Relaxed surfaces of PbSnB2O6 (R-3)

Miller indices refer to the conventional cell with roughly a = 5.0 Å, c = 17.2 Å. A slab's termination, or an adsorbate's site, needn't be the most stable one. Unless it was free, the lattice is the bulk crystal's, which may come from another functional.

A (0001) slab (8 B, 24 O, 4 Pb and 4 Sn atoms), relaxed in r2SCAN:
40
Lattice="4.9792 0 0 0 8.6242 0 0 0 25.7206" pbc="T T F"
Pb 0.01 0.02 7.631
O 1.362 2.588 8.801
O 1.613 6.144 8.822
O 3.852 7.031 8.835
O 1.993 8.491 8.77
O 4.146 1.722 8.851
B 0.033 2.861 8.9
B 2.467 7.17 8.86
O 4.445 4.075 8.95
Sn 0.026 5.678 10.003
Sn 2.471 1.498 10.066
O 3.591 0.2 11.204
O 0.842 1.055 11.245
B 2.521 4.322 11.207
O 3.389 5.387 11.241
O 0.473 7.334 11.184
B 4.954 8.612 11.177
O 2.993 3.029 11.298
O 1.17 4.55 11.282
Pb 2.444 7.156 12.809
Pb 0.045 2.906 12.912
O 1.319 5.511 14.439
O 4.475 7.032 14.423
O 1.648 0.382 14.476
O 3.878 1.237 14.516
B 2.515 1.449 14.544
O 2.017 2.728 14.537
O 4.08 4.675 14.48
B 4.948 5.739 14.513
Sn 2.463 4.383 15.718
Sn 0.018 8.564 15.655
O 3.023 5.987 16.77
B 2.457 7.201 16.821
B 0.023 2.892 16.86
O 3.617 3.03 16.886
O 0.877 3.917 16.898
O 1.127 7.473 16.92
O 3.323 8.34 16.869
O 0.496 1.571 16.951
Pb 2.479 1.417 18.09

A (0001) slab with Pb2O2 beyond the crystal's formula (8 B, 26 O, 6 Pb and 4 Sn atoms), relaxed in r2SCAN:
44
Lattice="4.9792 0 0 0 8.6242 0 0 0 28.9623" pbc="T T F"
O 3.647 6.422 7.984
Pb 4.724 8.079 8.75
Pb 2.713 4.677 8.78
O 4.074 1.829 10.376
O 4.42 4.209 10.402
O 1.629 6.118 10.429
O 1.944 8.471 10.426
O 1.306 2.753 10.514
B 4.936 2.888 10.467
B 2.46 7.225 10.56
O 3.832 7.06 10.653
Sn 2.47 1.476 11.59
Sn 0.003 5.714 11.72
B 0.003 0.006 12.787
O 3.633 0.261 12.831
O 2.991 3.03 12.848
B 2.484 4.301 12.828
O 0.895 1.05 12.854
O 1.12 4.502 12.895
O 3.327 5.384 12.876
O 0.49 7.337 12.872
Pb 4.959 2.779 14.479
Pb 2.51 7.282 14.483
O 1.594 0.387 16.109
O 3.836 1.177 16.131
O 2 2.724 16.09
O 4.141 4.678 16.087
O 1.37 5.559 16.067
B 0.006 5.76 16.135
O 4.478 7.032 16.114
B 2.486 1.432 16.175
Sn 2.487 4.348 17.242
Sn 0.02 8.586 17.372
O 3.637 3.002 18.309
B 0.029 2.836 18.402
O 1.184 7.309 18.448
O 0.546 1.591 18.536
O 0.861 3.944 18.534
B 2.533 7.174 18.495
O 3.049 5.853 18.56
O 3.395 8.233 18.586
Pb 2.745 1.983 20.212
Pb 4.756 5.384 20.182
O 3.822 3.64 20.979

A (0001) slab with O4 beyond the crystal's formula (8 B, 28 O, 4 Pb and 4 Sn atoms), relaxed in r2SCAN:
44
Lattice="4.9792 0 0 0 8.6242 0 0 0 28.9623" pbc="T T F"
O 1.967 8.386 7.483
O 2.949 0.521 7.625
Pb 0.001 0.016 9.232
O 1.366 2.589 10.425
O 3.846 7.023 10.428
O 4.144 1.725 10.455
B 0.038 2.86 10.511
O 1.619 6.125 10.458
B 2.456 7.165 10.489
O 1.97 8.476 10.457
O 4.444 4.071 10.574
Sn 0.025 5.676 11.626
Sn 2.47 1.495 11.687
O 3.594 0.205 12.827
B 2.517 4.321 12.824
O 0.463 7.329 12.817
B 4.956 8.612 12.806
O 0.847 1.053 12.881
O 2.997 3.031 12.913
O 1.166 4.544 12.906
O 3.38 5.39 12.852
Pb 2.444 7.163 14.43
Pb 0.045 2.898 14.533
O 4.472 7.031 16.049
O 1.643 0.385 16.081
O 3.874 1.232 16.135
O 2.026 2.733 16.145
O 4.088 4.671 16.11
O 1.324 5.518 16.056
B 4.951 5.741 16.138
B 2.513 1.449 16.157
Sn 2.465 4.385 17.337
Sn 0.02 8.567 17.275
O 3.025 5.991 18.389
O 0.52 1.585 18.506
B 0.034 2.897 18.473
O 3.623 3.039 18.534
O 0.871 3.936 18.504
B 2.452 7.201 18.451
O 1.124 7.473 18.537
O 3.325 8.336 18.508
Pb 2.489 1.422 19.73
O 4.52 0.917 21.337
O 0.523 1.676 21.479

A (0001) slab with Sn beyond the crystal's formula (4 B, 12 O, 2 Pb and 3 Sn atoms), relaxed in r2SCAN:
21
Lattice="4.9792 0 0 -2.4896 4.3121 0 0 0 25.7206" pbc="T T F"
Sn 0 0 7.17
O 0.546 1.614 8.38
B 0 2.875 8.359
O -1.365 3.032 8.38
O 0.819 3.978 8.38
Pb 2.49 1.437 10.033
B 0 0 11.706
O -0.484 1.285 11.653
O 1.619 3.25 11.653
O -1.134 4.089 11.653
Sn 0 2.875 12.86
B 2.49 1.437 14.014
O 2.974 0.152 14.067
O 1.134 1.661 14.067
O 3.361 2.499 14.067
Pb 0 0 15.688
O -0.819 1.772 17.341
O 1.365 2.717 17.341
O -0.546 4.135 17.341
B 0 2.875 17.361
Sn 2.49 1.437 18.55

A (0001) slab with Pb3Sn beyond the crystal's formula (10 B, 30 O, 8 Pb and 6 Sn atoms, net moment 2 μB), relaxed in r2SCAN:
54
Lattice="4.9792 0 0 0 8.6242 0 0 0 31.3709" pbc="T T F"
O 4.037 5.64 6.706
B 2.634 5.653 6.968
O 2.056 6.881 7.008
O 2.068 4.446 7.219
Pb 4.963 7.613 7.235
Pb 4.955 3.721 7.448
Sn 2.484 1.463 10
Sn 4.967 5.79 10.002
O 3.242 5.465 11.081
B 4.948 0.006 11.219
O 3.584 0.19 11.229
O 0.793 1.103 11.165
O 2.986 3.087 11.218
B 2.446 4.348 11.154
O 1.085 4.52 11.247
O 0.482 7.36 11.336
Pb 4.971 2.879 12.863
Pb 2.482 7.19 12.856
O 1.609 0.374 14.456
O 3.836 1.212 14.479
B 2.481 1.436 14.523
O 1.996 2.723 14.475
O 4.105 4.683 14.465
O 1.351 5.529 14.49
B 4.975 5.749 14.54
O 4.481 7.027 14.511
Sn 0 0 15.685
Sn 2.49 4.312 15.685
B 0.004 2.876 16.831
B 2.498 7.188 16.848
O 0.498 1.597 16.86
O 3.628 3.095 16.881
O 0.874 3.942 16.906
O 2.983 5.901 16.896
O 1.144 7.412 16.892
O 3.37 8.25 16.915
Pb 2.497 1.435 18.515
Pb 0.008 5.746 18.508
O 4.498 1.264 20.035
O 3.895 4.104 20.124
O 1.396 8.434 20.142
B 2.533 4.276 20.217
O 1.993 5.537 20.153
O 4.186 7.521 20.206
B 0.031 8.618 20.152
O 1.737 3.159 20.29
Sn 0.012 2.834 21.369
Sn 2.495 7.161 21.371
Pb 0.025 4.903 23.923
Pb 0.017 1.011 24.136
O 2.911 4.178 24.152
O 2.923 1.743 24.363
B 2.346 2.971 24.403
O 0.942 2.985 24.665
